Relaxed structures from a DFT study of the etch step (*O)TiF3 + HF(g) + H2O(g) → *OH + H2O(g) + TiF4(g) (HF breaking the last Ti-O back bond, with H2O as the proton's relay; once the site has reacted with 2 HF; Ti in place of the reacting Si atom; the site also has a dative bond to *OH) on α-cristobalite SiO2(101) with 4.9 single silanols per nm²

They can include metastable forms, forms that only their symmetry keeps from distorting, and reference structures, such as a clean host or a free molecule. Many lattices were held, and may come from another functional. Learned potentials proposed many of the starting structures, and made any amorphous part.

A slab (4 F, 20 H, 64 O, 31 Si and 1 Ti atoms), relaxed in r2SCAN+rVV10 with the first 40 atoms held:
120
Lattice="12.8567 0 0 -2.0524 12.6918 0 0 0 25" pbc="T T F"
H 7.08 2.814 6
H 3.353 5.987 6
H -0.375 9.16 6
H 8.755 12.333 6
H 1.73 0.184 6.474
H 10.859 3.357 6.474
H 7.132 6.53 6.474
H 3.405 9.703 6.474
O 5.86 1.102 7.332
O 2.133 4.275 7.332
O 11.262 7.448 7.332
O 7.535 10.621 7.332
Si 6.589 2.542 7.355
Si 2.862 5.715 7.355
Si -0.866 8.888 7.355
Si 8.264 12.061 7.355
Si 2.254 0.295 7.843
O 9.267 0.518 7.774
Si 11.383 3.467 7.843
O 5.539 3.691 7.774
Si 7.656 6.64 7.843
O 1.812 6.864 7.774
Si 3.929 9.813 7.843
O 10.941 10.037 7.774
O 0 2.816 7.898
O 9.129 5.989 7.898
O 5.402 9.162 7.898
O 1.675 12.335 7.898
Si 5.232 0.017 8.345
O 2.383 1.84 8.29
Si 1.505 3.19 8.345
O 11.512 5.013 8.29
Si 10.634 6.363 8.345
O 7.785 8.186 8.29
Si 6.907 9.536 8.345
O 4.058 11.358 8.29
O 7.806 2.577 8.414
O 4.078 5.75 8.414
O 0.351 8.923 8.414
O 9.481 12.096 8.414
Si 9.108 1.721 8.849
Si 5.375 4.895 8.843
Si 1.651 8.06 8.844
O 10.409 2.677 8.865
O 6.68 5.847 8.863
O 2.947 9.031 8.865
Si 10.772 11.238 8.852
O -0.773 12.183 8.863
O 1.528 3.86 9.81
O 10.703 7.021 9.815
O 6.925 10.169 9.826
O 5.298 0.525 9.904
O 8.919 1.147 10.346
O 5.153 4.304 10.321
O 1.478 7.426 10.314
O 10.502 10.691 10.349
H 5.011 11.773 10.887
O 1.473 11.727 11.118
O 9.131 5.494 11.234
Si 4.444 0.377 11.287
O 0.191 2.163 11.255
Si 0.906 3.618 11.278
Si 10.032 6.837 11.265
O 5.435 8.564 11.292
Si 6.264 9.955 11.283
O 3.548 1.703 11.492
O -0.14 4.798 11.632
O 9.073 8.1 11.554
O 5.332 11.246 11.629
Si 9.482 1.471 11.839
Si 5.701 4.514 11.828
Si 1.955 7.692 11.837
Si 10.986 10.866 11.88
O 10.935 0.791 12.017
O 7.176 3.873 11.959
O -0.443 10.118 12.039
O 9.642 3.059 12.113
O 3.421 7.096 12.125
O 2.035 9.296 12.073
O 5.828 6.086 12.188
Si 1.082 10.575 12.184
Si 8.686 4.348 12.278
O -1.622 12.417 12.274
Si 12.47 1.129 12.363
O 2.083 3.662 12.381
O 11.16 6.747 12.412
Si 4.978 7.445 12.385
O 7.394 9.944 12.425
O 5.355 0.171 12.621
Si 3.394 2.776 12.719
H 8.036 0.047 12.773
O 4.69 3.739 12.812
Si -0.339 5.933 12.785
O 0.891 6.984 12.811
Si 8.733 9.11 12.775
O 8.436 0.916 12.931
O 9.955 10.164 12.902
O 1.366 11.199 13.694
O -0.269 1.778 13.844
O 8.841 4.855 13.821
O 5.322 7.959 13.886
H 8.771 5.795 14.034
O 3.148 1.983 14.104
O 8.489 8.251 14.132
H 0.709 11.783 14.095
H 0.61 1.92 14.216
H 4.832 8.74 14.19
F 3.809 10.258 14.167
Ti 3.378 11.998 14.241
O -0.421 5.29 14.26
H 11.916 4.491 14.387
H 7.561 8.214 14.408
H 7.868 1.904 14.461
H 3.841 2.119 14.79
H 7.98 3.415 14.852
F 4.934 12.532 14.859
O 7.602 2.565 15.127
H 6.199 2.548 15.405
F 5.225 2.515 15.631
F 2.38 12.497 15.603

A slab (4 F, 20 H, 64 O, 31 Si and 1 Ti atoms), relaxed in r2SCAN+rVV10 with the first 40 atoms held:
120
Lattice="12.8567 0 0 -2.0524 12.6918 0 0 0 25" pbc="T T F"
H 7.08 2.814 6
H 3.353 5.987 6
H -0.375 9.16 6
H 8.755 12.333 6
H 1.73 0.184 6.474
H 10.859 3.357 6.474
H 7.132 6.53 6.474
H 3.405 9.703 6.474
O 5.86 1.102 7.332
O 2.133 4.275 7.332
O 11.262 7.448 7.332
O 7.535 10.621 7.332
Si 6.589 2.542 7.355
Si 2.862 5.715 7.355
Si -0.866 8.888 7.355
Si 8.264 12.061 7.355
Si 2.254 0.295 7.843
O 9.267 0.518 7.774
Si 11.383 3.467 7.843
O 5.539 3.691 7.774
Si 7.656 6.64 7.843
O 1.812 6.864 7.774
Si 3.929 9.813 7.843
O 10.941 10.037 7.774
O 0 2.816 7.898
O 9.129 5.989 7.898
O 5.402 9.162 7.898
O 1.675 12.335 7.898
Si 5.232 0.017 8.345
O 2.383 1.84 8.29
Si 1.505 3.19 8.345
O 11.512 5.013 8.29
Si 10.634 6.363 8.345
O 7.785 8.186 8.29
Si 6.907 9.536 8.345
O 4.058 11.358 8.29
O 7.806 2.577 8.414
O 4.078 5.75 8.414
O 0.351 8.923 8.414
O 9.481 12.096 8.414
Si 9.112 1.722 8.84
Si 5.374 4.895 8.845
Si 1.649 8.06 8.849
O 10.406 2.683 8.864
O 6.683 5.842 8.865
O 2.948 9.026 8.866
Si 10.775 11.238 8.851
O -0.776 12.189 8.86
O 1.543 3.9 9.786
O 10.64 7.009 9.824
O 6.954 10.164 9.823
O 5.289 0.54 9.898
O 8.962 1.12 10.333
O 5.153 4.308 10.329
O 1.452 7.44 10.325
O 10.537 10.677 10.345
H 4.953 11.77 10.841
O 1.501 11.738 11.147
O 0.161 2.226 11.199
Si 0.893 3.669 11.236
Si 4.486 0.382 11.32
Si 10.007 6.914 11.303
O 5.426 8.628 11.301
Si 6.28 10.006 11.282
O 9.105 5.573 11.395
O 3.583 1.712 11.55
O -0.155 4.847 11.576
O 9.074 8.188 11.597
O 5.413 11.348 11.576
Si 9.525 1.498 11.802
Si 5.674 4.552 11.839
Si 1.942 7.694 11.849
Si 11.024 10.914 11.87
O 9.641 3.094 12.01
O 7.144 3.89 12.01
O 10.967 0.852 12.088
O 3.422 7.112 12.087
O 1.992 9.284 12.129
O -0.425 10.154 12.096
O 5.812 6.125 12.173
Si 1.106 10.616 12.237
O -1.577 12.48 12.172
Si 12.528 1.179 12.337
O 2.068 3.721 12.339
Si 8.659 4.34 12.315
O 11.193 6.862 12.393
Si 4.968 7.493 12.378
O 7.391 10.011 12.44
O 5.436 0.147 12.598
H 8.007 0.095 12.686
Si 3.36 2.824 12.723
Si -0.372 5.956 12.745
O 4.667 3.78 12.839
O 0.919 6.928 12.84
Si 8.748 9.221 12.814
O 8.451 0.944 12.892
O 9.96 10.289 12.903
O 1.373 11.37 13.685
O -0.079 1.829 13.805
O 8.678 4.654 13.924
O 5.281 7.997 13.884
F 3.881 10.343 13.912
H 7.944 1.69 14.109
H 0.832 1.796 14.141
O 2.963 2.163 14.146
O -0.735 5.226 14.15
H 4.851 8.838 14.126
O 8.58 8.459 14.226
H -0.314 4.38 14.34
H 9.504 4.959 14.322
Ti 3.48 12.078 14.328
H 7.674 8.224 14.465
H 1.085 10.951 14.506
H 3.715 1.817 14.665
H 7.703 3.217 14.653
F 5.177 12.303 14.806
H 6.549 1.985 14.945
O 7.546 2.27 14.864
F 5.311 1.287 14.964
F 2.594 11.673 15.839

A slab (4 F, 20 H, 64 O, 31 Si and 1 Ti atoms), relaxed in r2SCAN+rVV10 with the first 40 atoms held:
120
Lattice="12.8567 0 0 -2.0524 12.6918 0 0 0 25" pbc="T T F"
H 7.08 2.814 6
H 3.353 5.987 6
H -0.375 9.16 6
H 8.755 12.333 6
H 1.73 0.184 6.474
H 10.859 3.357 6.474
H 7.132 6.53 6.474
H 3.405 9.703 6.474
O 5.86 1.102 7.332
O 2.133 4.275 7.332
O 11.262 7.448 7.332
O 7.535 10.621 7.332
Si 6.589 2.542 7.355
Si 2.862 5.715 7.355
Si -0.866 8.888 7.355
Si 8.264 12.061 7.355
Si 2.254 0.295 7.843
O 9.267 0.518 7.774
Si 11.383 3.467 7.843
O 5.539 3.691 7.774
Si 7.656 6.64 7.843
O 1.812 6.864 7.774
Si 3.929 9.813 7.843
O 10.941 10.037 7.774
O 0 2.816 7.898
O 9.129 5.989 7.898
O 5.402 9.162 7.898
O 1.675 12.335 7.898
Si 5.232 0.017 8.345
O 2.383 1.84 8.29
Si 1.505 3.19 8.345
O 11.512 5.013 8.29
Si 10.634 6.363 8.345
O 7.785 8.186 8.29
Si 6.907 9.536 8.345
O 4.058 11.358 8.29
O 7.806 2.577 8.414
O 4.078 5.75 8.414
O 0.351 8.923 8.414
O 9.481 12.096 8.414
Si 9.113 1.727 8.844
Si 5.378 4.896 8.844
Si 1.65 8.059 8.845
O 10.41 2.683 8.866
O 6.68 5.848 8.864
O 2.946 9.029 8.863
Si 10.773 11.236 8.854
O -0.776 12.185 8.859
O 1.49 3.887 9.794
O 10.683 7.041 9.804
O 6.949 10.159 9.824
O 5.289 0.521 9.907
O 5.195 4.299 10.335
O 1.478 7.41 10.308
O 10.512 10.672 10.345
O 8.942 1.186 10.356
H 4.959 11.816 10.788
O 9.062 5.55 11.21
Si 9.976 6.893 11.237
O 1.41 11.813 11.156
Si 4.471 0.399 11.33
O 0.171 2.244 11.319
Si 0.878 3.699 11.274
O 5.347 8.685 11.302
Si 6.246 10.033 11.27
O 3.628 1.771 11.538
O 9.021 8.161 11.51
O 5.421 11.407 11.529
O -0.168 4.879 11.624
Si 9.471 1.543 11.847
Si 5.669 4.602 11.848
Si 1.911 7.74 11.833
Si 10.961 10.898 11.884
O 1.962 9.344 12.006
O 10.909 0.887 12.113
O 9.579 3.127 12.142
O 5.769 6.182 12.125
O -0.473 10.164 12.111
O 7.141 3.985 12.161
O 3.377 7.172 12.176
Si 1.052 10.645 12.204
O -1.677 12.459 12.209
O 2.113 3.804 12.307
Si 8.692 4.458 12.338
Si 12.47 1.181 12.414
O 11.098 6.814 12.389
Si 4.933 7.544 12.388
O 7.351 9.994 12.436
O 5.393 0.115 12.619
H 7.951 0.09 12.613
Si 3.356 2.864 12.716
Si -0.399 6.01 12.777
O 0.841 7.048 12.814
Si 8.691 9.151 12.754
O 8.359 0.944 12.878
O 4.691 3.8 12.865
O 9.912 10.202 12.897
F 3.943 10.259 13.707
O 1.355 11.312 13.694
H 6.627 3.004 13.837
O 8.988 5.018 13.829
H 7.544 1.687 13.871
O -0.198 1.751 13.91
O 5.347 7.999 13.89
H 8.839 5.954 14.028
O 2.914 2.189 14.112
O 8.451 8.254 14.09
H 0.704 1.923 14.222
H 4.913 8.827 14.163
O -0.517 5.38 14.254
Ti 3.43 11.904 14.311
H 7.519 8.214 14.358
O 6.952 2.318 14.452
H 11.55 4.871 14.464
H 1.052 10.843 14.483
H 3.588 1.688 14.612
H 6.132 1.783 14.791
F 5.094 12.277 14.808
F 5.007 0.977 15.094
F 2.687 11.221 15.799

A slab (4 F, 20 H, 64 O, 31 Si and 1 Ti atoms), relaxed in r2SCAN+rVV10 with the first 40 atoms held:
120
Lattice="12.8567 0 0 -2.0524 12.6918 0 0 0 25" pbc="T T F"
H 7.08 2.814 6
H 3.353 5.987 6
H -0.375 9.16 6
H 8.755 12.333 6
H 1.73 0.184 6.474
H 10.859 3.357 6.474
H 7.132 6.53 6.474
H 3.405 9.703 6.474
O 5.86 1.102 7.332
O 2.133 4.275 7.332
O 11.262 7.448 7.332
O 7.535 10.621 7.332
Si 6.589 2.542 7.355
Si 2.862 5.715 7.355
Si -0.866 8.888 7.355
Si 8.264 12.061 7.355
Si 2.254 0.295 7.843
O 9.267 0.518 7.774
Si 11.383 3.467 7.843
O 5.539 3.691 7.774
Si 7.656 6.64 7.843
O 1.812 6.864 7.774
Si 3.929 9.813 7.843
O 10.941 10.037 7.774
O 0 2.816 7.898
O 9.129 5.989 7.898
O 5.402 9.162 7.898
O 1.675 12.335 7.898
Si 5.232 0.017 8.345
O 2.383 1.84 8.29
Si 1.505 3.19 8.345
O 11.512 5.013 8.29
Si 10.634 6.363 8.345
O 7.785 8.186 8.29
Si 6.907 9.536 8.345
O 4.058 11.358 8.29
O 7.806 2.577 8.414
O 4.078 5.75 8.414
O 0.351 8.923 8.414
O 9.481 12.096 8.414
Si 5.376 4.896 8.838
Si 1.651 8.061 8.843
Si 9.11 1.722 8.85
O 10.41 2.68 8.864
O 6.682 5.843 8.868
O 2.946 9.026 8.866
Si 10.775 11.238 8.851
O -0.772 12.187 8.866
O 1.488 3.88 9.797
O 10.689 7.021 9.813
O 6.961 10.153 9.823
O 5.243 0.577 9.892
O 5.155 4.297 10.323
O 1.468 7.42 10.313
O 8.943 1.178 10.358
O 10.548 10.679 10.351
O 9.155 5.443 11.23
O 5.411 8.581 11.243
Si 4.519 0.411 11.331
O 0.242 2.181 11.332
Si 0.884 3.666 11.272
Si 10 6.828 11.252
Si 6.219 9.995 11.252
O 1.579 11.745 11.292
O 9.009 8.067 11.53
O 5.194 11.203 11.479
O 3.612 1.732 11.589
O -0.2 4.805 11.632
Si 5.702 4.556 11.816
Si 1.95 7.654 11.837
Si 9.474 1.444 11.864
Si 10.998 10.865 11.891
O 10.946 0.815 12.046
O 7.161 3.899 12.028
H 5.496 11.971 11.998
O 3.425 7.072 12.109
O 2.018 9.248 12.117
O -0.411 10.168 12.114
O 9.576 3.018 12.237
O 5.84 6.121 12.152
O 2.123 3.818 12.298
Si 8.688 4.359 12.337
Si 4.976 7.476 12.34
Si 1.13 10.556 12.28
O -1.635 12.416 12.291
Si 12.48 1.138 12.411
O 11.137 6.794 12.398
O 7.369 9.969 12.394
O 5.448 0.24 12.697
Si 3.354 2.877 12.722
Si 8.691 9.112 12.732
O 8.429 0.658 12.821
Si -0.387 5.949 12.783
O 0.898 6.929 12.812
O 4.707 3.786 12.852
O 9.948 10.129 12.869
H 5.89 1.034 13.08
H 8.019 1.137 13.558
O 8.884 4.956 13.835
O 5.332 7.969 13.849
F 3.886 10.262 13.787
O 1.386 11.114 13.847
O -0.259 1.739 13.908
H 8.751 5.902 13.989
O 2.897 2.249 14.136
H 6.213 3.017 14.114
O 8.443 8.26 14.099
H 4.884 8.79 14.107
H 0.611 2.035 14.21
H 0.672 11.655 14.211
O 6.597 2.146 14.281
O -0.52 5.316 14.26
H 7.505 8.207 14.34
H 11.523 4.845 14.468
H 3.464 1.616 14.615
Ti 3.274 11.628 14.779
F 4.836 12.367 15.144
H 6.33 1.879 15.168
F 4.34 0.422 15.278
F 2.958 10.72 16.232

A slab (4 F, 20 H, 64 O, 31 Si and 1 Ti atoms), relaxed in r2SCAN+rVV10 with the first 40 atoms held:
120
Lattice="12.8567 0 0 -2.0524 12.6918 0 0 0 25" pbc="T T F"
H 7.08 2.814 6
H 3.353 5.987 6
H -0.375 9.16 6
H 8.755 12.333 6
H 1.73 0.184 6.474
H 10.859 3.357 6.474
H 7.132 6.53 6.474
H 3.405 9.703 6.474
O 5.86 1.102 7.332
O 2.133 4.275 7.332
O 11.262 7.448 7.332
O 7.535 10.621 7.332
Si 6.589 2.542 7.355
Si 2.862 5.715 7.355
Si -0.866 8.888 7.355
Si 8.264 12.061 7.355
Si 2.254 0.295 7.843
O 9.267 0.518 7.774
Si 11.383 3.467 7.843
O 5.539 3.691 7.774
Si 7.656 6.64 7.843
O 1.812 6.864 7.774
Si 3.929 9.813 7.843
O 10.941 10.037 7.774
O 0 2.816 7.898
O 9.129 5.989 7.898
O 5.402 9.162 7.898
O 1.675 12.335 7.898
Si 5.232 0.017 8.345
O 2.383 1.84 8.29
Si 1.505 3.19 8.345
O 11.512 5.013 8.29
Si 10.634 6.363 8.345
O 7.785 8.186 8.29
Si 6.907 9.536 8.345
O 4.058 11.358 8.29
O 7.806 2.577 8.414
O 4.078 5.75 8.414
O 0.351 8.923 8.414
O 9.481 12.096 8.414
Si 9.11 1.719 8.84
Si 1.649 8.062 8.848
O 10.405 2.681 8.862
Si 5.378 4.893 8.85
O 6.681 5.844 8.865
O 2.948 9.023 8.867
Si 10.779 11.241 8.851
O -0.769 12.19 8.864
O 1.508 3.893 9.786
O 10.631 7.019 9.821
O 6.963 10.137 9.829
O 5.244 0.609 9.879
O 8.951 1.105 10.323
O 5.184 4.298 10.34
O 1.434 7.459 10.332
O 10.581 10.705 10.363
O 0.054 2.239 11.2
Si 0.808 3.674 11.212
Si 4.526 0.445 11.319
O 9.041 5.577 11.336
Si 9.946 6.918 11.276
O 5.398 8.583 11.267
Si 6.214 9.99 11.254
O 1.647 11.74 11.314
O 5.204 11.228 11.448
O -0.238 4.859 11.527
O 3.518 1.69 11.579
O 9.021 8.201 11.561
Si 9.415 1.502 11.816
Si 5.65 4.544 11.873
Si 1.904 7.661 11.867
Si 11.004 10.969 11.9
O 9.58 3.101 11.978
H 5.56 11.94 12.001
O 7.116 3.913 12.14
O 3.382 7.081 12.105
O 10.853 0.869 12.196
O 5.772 6.115 12.202
O 1.968 9.243 12.209
O -0.408 10.295 12.196
O -1.668 12.538 12.246
O 1.991 3.748 12.304
Si 8.651 4.374 12.334
Si 1.154 10.603 12.339
Si 12.414 1.233 12.378
O 11.12 6.865 12.388
Si 4.93 7.484 12.366
O 7.34 10.029 12.415
H 6.435 0.734 12.595
O 5.512 0.397 12.652
Si 3.269 2.847 12.707
Si -0.45 5.944 12.718
O 8.233 0.9 12.766
O 4.594 3.771 12.827
O 0.856 6.896 12.83
Si 8.7 9.237 12.777
O 9.93 10.287 12.882
H 8.311 1.235 13.708
O -0.162 1.946 13.814
F 3.964 10.467 13.797
O 8.87 4.777 13.902
O 5.244 8.009 13.868
O 1.455 11.207 13.879
H 0.771 1.985 14.091
O 2.782 2.217 14.117
H 9.744 5.119 14.147
O -0.82 5.181 14.106
H 4.852 8.868 14.091
H -0.503 4.277 14.227
O 8.546 8.48 14.194
H 0.735 11.722 14.267
H 7.656 8.177 14.411
H 3.389 1.662 14.644
Ti 3.34 11.838 14.784
H 8.626 3.133 14.878
O 8.64 2.17 15.03
F 6.903 0.011 15.081
F 4.268 0.508 15.299
H 7.983 1.977 15.706
F 3.158 10.929 16.26

A slab (4 F, 20 H, 64 O, 31 Si and 1 Ti atoms), relaxed in r2SCAN+rVV10 with the first 40 atoms held:
120
Lattice="12.8567 0 0 -2.0524 12.6918 0 0 0 25" pbc="T T F"
H 7.08 2.814 6
H 3.353 5.987 6
H -0.375 9.16 6
H 8.755 12.333 6
H 1.73 0.184 6.474
H 10.859 3.357 6.474
H 7.132 6.53 6.474
H 3.405 9.703 6.474
O 5.86 1.102 7.332
O 2.133 4.275 7.332
O 11.262 7.448 7.332
O 7.535 10.621 7.332
Si 6.589 2.542 7.355
Si 2.862 5.715 7.355
Si -0.866 8.888 7.355
Si 8.264 12.061 7.355
Si 2.254 0.295 7.843
O 9.267 0.518 7.774
Si 11.383 3.467 7.843
O 5.539 3.691 7.774
Si 7.656 6.64 7.843
O 1.812 6.864 7.774
Si 3.929 9.813 7.843
O 10.941 10.037 7.774
O 0 2.816 7.898
O 9.129 5.989 7.898
O 5.402 9.162 7.898
O 1.675 12.335 7.898
Si 5.232 0.017 8.345
O 2.383 1.84 8.29
Si 1.505 3.19 8.345
O 11.512 5.013 8.29
Si 10.634 6.363 8.345
O 7.785 8.186 8.29
Si 6.907 9.536 8.345
O 4.058 11.358 8.29
O 7.806 2.577 8.414
O 4.078 5.75 8.414
O 0.351 8.923 8.414
O 9.481 12.096 8.414
Si 9.11 1.719 8.839
Si 5.372 4.893 8.847
Si 10.78 11.239 8.849
O 10.405 2.684 8.867
O 6.685 5.835 8.871
Si 1.65 8.066 8.853
O 2.955 9.018 8.867
O -0.772 12.193 8.864
O 5.269 0.642 9.842
O 1.549 3.895 9.788
O 10.637 6.952 9.848
O 6.925 10.173 9.827
O 8.964 1.105 10.326
O 5.136 4.309 10.341
O 10.584 10.663 10.342
O 1.444 7.505 10.353
O 0.195 2.179 11.195
Si 0.907 3.631 11.233
Si 4.645 0.471 11.325
Si 10.052 6.818 11.344
O 5.663 8.384 11.251
Si 6.325 9.87 11.298
O 1.907 11.701 11.408
O 9.199 5.444 11.486
O 3.502 1.61 11.573
O -0.154 4.79 11.587
O 9.087 8.063 11.65
O 5.17 10.911 11.744
Si 9.546 1.368 11.805
Si 5.687 4.447 11.849
Si -1.684 10.875 11.837
Si 1.998 7.66 11.867
O 7.16 3.786 11.967
O 3.484 7.036 11.974
O -0.221 10.206 11.959
O 11.01 0.761 12.07
O 9.635 2.95 12.126
H 5.52 11.674 12.23
O -1.51 12.444 12.187
H 6.69 0.76 12.334
Si 12.564 1.123 12.329
O 2.097 3.71 12.326
O 5.822 5.977 12.333
Si 5.018 7.382 12.347
O 2.119 9.205 12.332
Si 8.666 4.216 12.368
O 11.267 6.831 12.407
O 7.527 10 12.374
Si 1.289 10.595 12.407
O 5.732 0.77 12.492
Si 3.322 2.737 12.722
O 8.458 0.6 12.752
Si -0.316 5.902 12.761
O 1.003 6.838 12.844
Si 8.86 9.19 12.8
O 4.698 3.626 12.861
O 10.147 10.167 12.865
H 8.593 0.697 13.718
O -0.077 1.797 13.794
O 5.221 7.989 13.845
O 1.368 11.257 13.886
O 8.572 4.529 13.975
H 4.851 8.861 14.019
H 0.837 1.776 14.128
O 2.871 2.121 14.147
O -0.652 5.168 14.171
H -0.318 4.272 14.295
O 8.673 8.533 14.267
H 5.757 3.098 14.35
H 9.374 4.798 14.438
H 7.781 8.24 14.484
H 3.489 1.557 14.646
H 7.287 3.346 14.702
H 1.205 10.717 14.662
O 6.485 2.834 14.949
F 4.683 11.932 15.094
F 8.373 1.248 15.275
F 4.821 1.023 15.515
Ti 6.618 0.891 15.693
F 6.738 0.863 17.427

A slab (4 F, 20 H, 64 O, 31 Si and 1 Ti atoms), relaxed in r2SCAN+rVV10 with the first 40 atoms held:
120
Lattice="12.8567 0 0 -2.0524 12.6918 0 0 0 25" pbc="T T F"
H 7.08 2.814 6
H 3.353 5.987 6
H -0.375 9.16 6
H 8.755 12.333 6
H 1.73 0.184 6.474
H 10.859 3.357 6.474
H 7.132 6.53 6.474
H 3.405 9.703 6.474
O 5.86 1.102 7.332
O 2.133 4.275 7.332
O 11.262 7.448 7.332
O 7.535 10.621 7.332
Si 6.589 2.542 7.355
Si 2.862 5.715 7.355
Si -0.866 8.888 7.355
Si 8.264 12.061 7.355
Si 2.254 0.295 7.843
O 9.267 0.518 7.774
Si 11.383 3.467 7.843
O 5.539 3.691 7.774
Si 7.656 6.64 7.843
O 1.812 6.864 7.774
Si 3.929 9.813 7.843
O 10.941 10.037 7.774
O 0 2.816 7.898
O 9.129 5.989 7.898
O 5.402 9.162 7.898
O 1.675 12.335 7.898
Si 5.232 0.017 8.345
O 2.383 1.84 8.29
Si 1.505 3.19 8.345
O 11.512 5.013 8.29
Si 10.634 6.363 8.345
O 7.785 8.186 8.29
Si 6.907 9.536 8.345
O 4.058 11.358 8.29
O 7.806 2.577 8.414
O 4.078 5.75 8.414
O 0.351 8.923 8.414
O 9.481 12.096 8.414
Si 9.11 1.727 8.84
Si 5.377 4.895 8.849
O 10.411 2.679 8.867
O 6.684 5.844 8.865
Si 1.648 8.064 8.85
O 2.953 9.017 8.867
Si 10.778 11.237 8.853
O -0.773 12.19 8.867
O 1.541 3.818 9.828
O 10.688 7.002 9.821
O 6.924 10.136 9.843
O 5.251 0.627 9.851
O 5.174 4.316 10.342
O 1.426 7.466 10.333
O 10.545 10.675 10.347
O 8.933 1.181 10.351
O 9.179 5.37 11.217
Si 4.538 0.411 11.284
O 0.091 2.147 11.258
Si 0.877 3.567 11.27
Si 10.015 6.761 11.259
O 5.548 8.386 11.257
Si 6.264 9.841 11.294
O 1.784 11.652 11.324
O 3.438 1.577 11.551
O -0.156 4.763 11.586
O 9.016 7.978 11.584
O 5.147 10.939 11.688
Si 9.46 1.419 11.856
Si 5.682 4.457 11.871
Si 1.949 7.628 11.856
Si 11.077 10.837 11.869
O 7.167 3.832 12.032
O 3.42 6.985 12.01
O -0.311 10.189 11.992
H 5.521 11.78 11.998
O 10.89 0.742 12.137
O 9.591 2.975 12.274
Si 8.681 4.314 12.341
O 5.797 5.996 12.345
O 2.074 9.185 12.268
O -1.652 12.395 12.291
H 6.565 0.786 12.359
Si 12.454 1.094 12.391
O 2.026 3.588 12.41
O 11.163 6.731 12.396
Si 4.947 7.373 12.376
O 7.446 9.912 12.406
Si 1.215 10.552 12.377
O 5.619 0.588 12.5
O 8.296 0.655 12.719
Si 3.338 2.694 12.735
O 4.659 3.62 12.797
Si -0.369 5.871 12.752
O 0.92 6.841 12.828
Si 8.777 9.067 12.758
O 10.05 10.06 12.847
H 8.418 0.464 13.667
O 8.903 4.945 13.824
O -0.09 1.698 13.871
O 5.137 7.991 13.864
O 1.281 11.145 13.883
H 8.62 5.857 13.984
H 5.456 0.407 14.097
H -0.31 2.621 14.054
H 4.607 8.753 14.132
O 3.196 1.994 14.2
O -0.602 5.101 14.167
O 8.562 8.247 14.151
H 2.322 1.621 14.378
H 2.061 10.889 14.391
H 11.35 5.149 14.5
H 7.731 8.414 14.61
F 3.836 10.363 14.875
O 5.516 0.28 15.087
F 6.066 12.485 15.206
H 4.774 0.768 15.467
Ti 4.745 11.513 15.939
F 5.813 10.257 16.555
F 4.036 12.023 17.456

A slab (4 F, 20 H, 64 O, 31 Si and 1 Ti atoms), relaxed in r2SCAN+rVV10 with the first 40 atoms held:
120
Lattice="12.8567 0 0 -2.0524 12.6918 0 0 0 25" pbc="T T F"
H 7.08 2.814 6
H 3.353 5.987 6
H -0.375 9.16 6
H 8.755 12.333 6
H 1.73 0.184 6.474
H 10.859 3.357 6.474
H 7.132 6.53 6.474
H 3.405 9.703 6.474
O 5.86 1.102 7.332
O 2.133 4.275 7.332
O 11.262 7.448 7.332
O 7.535 10.621 7.332
Si 6.589 2.542 7.355
Si 2.862 5.715 7.355
Si -0.866 8.888 7.355
Si 8.264 12.061 7.355
Si 2.254 0.295 7.843
O 9.267 0.518 7.774
Si 11.383 3.467 7.843
O 5.539 3.691 7.774
Si 7.656 6.64 7.843
O 1.812 6.864 7.774
Si 3.929 9.813 7.843
O 10.941 10.037 7.774
O 0 2.816 7.898
O 9.129 5.989 7.898
O 5.402 9.162 7.898
O 1.675 12.335 7.898
Si 5.232 0.017 8.345
O 2.383 1.84 8.29
Si 1.505 3.19 8.345
O 11.512 5.013 8.29
Si 10.634 6.363 8.345
O 7.785 8.186 8.29
Si 6.907 9.536 8.345
O 4.058 11.358 8.29
O 7.806 2.577 8.414
O 4.078 5.75 8.414
O 0.351 8.923 8.414
O 9.481 12.096 8.414
Si 9.105 1.72 8.843
Si 5.383 4.9 8.836
Si 1.65 8.065 8.849
Si 10.777 11.239 8.849
O 10.408 2.675 8.864
O 6.686 5.848 8.866
O 2.953 9.018 8.868
O -0.773 12.19 8.867
O 10.647 6.989 9.833
O 6.921 10.164 9.828
O 5.3 0.616 9.853
O 1.53 3.767 9.859
O 8.889 1.132 10.324
O 5.181 4.32 10.321
O 1.433 7.486 10.342
O 10.56 10.668 10.345
O 1.695 11.617 11.112
Si 4.519 0.357 11.237
O 5.557 8.39 11.2
O 0.013 2.141 11.291
Si 0.868 3.517 11.311
O 9.207 5.364 11.315
Si 10.01 6.772 11.299
Si 6.248 9.863 11.269
O 3.442 1.564 11.44
O -0.105 4.758 11.645
O 9.007 7.98 11.643
O 5.093 10.916 11.657
Si 9.376 1.343 11.848
Si 5.686 4.477 11.843
Si 1.953 7.654 11.865
Si 11.034 10.85 11.878
O 7.15 3.817 12.035
O 3.431 7.04 12.031
O 10.806 0.628 12.077
O -0.355 10.189 12.075
H 5.394 11.716 12.12
O 9.58 2.918 12.18
Si 1.19 10.583 12.235
O 5.798 6.011 12.324
Si 4.977 7.402 12.346
O 2.043 9.225 12.273
O -1.689 12.407 12.298
Si 12.334 1.067 12.376
Si 8.677 4.244 12.352
O 11.199 6.761 12.395
O 7.421 9.925 12.38
O 2.008 3.453 12.473
O 5.427 0.375 12.575
Si 3.388 2.63 12.658
O 4.627 3.657 12.732
O 8.293 0.626 12.823
H 7.382 0.959 12.799
Si -0.351 5.892 12.777
O 0.932 6.878 12.845
Si 8.741 9.096 12.797
O 10.016 10.092 12.865
O 1.419 11.422 13.655
O 12.502 1.8 13.823
O 5.221 8.037 13.824
O 8.697 4.789 13.889
H 4.854 8.908 14.018
O 3.486 1.761 14.058
O -0.694 5.205 14.206
H 9.538 5.078 14.266
O 8.556 8.429 14.257
Ti 5.05 0.092 14.405
H -0.261 4.369 14.412
H 0.923 11.171 14.444
H 7.655 8.174 14.488
H 12.333 1.282 14.614
F 4.037 11.367 14.621
H 3.6 2.373 14.834
F 6.168 1.352 15.012
H 7.026 4.505 15.046
H 6.674 3.058 15.453
H 4.971 3.924 15.613
O 6.442 3.984 15.619
F 4.004 3.713 15.683
F 1.937 12.572 15.838
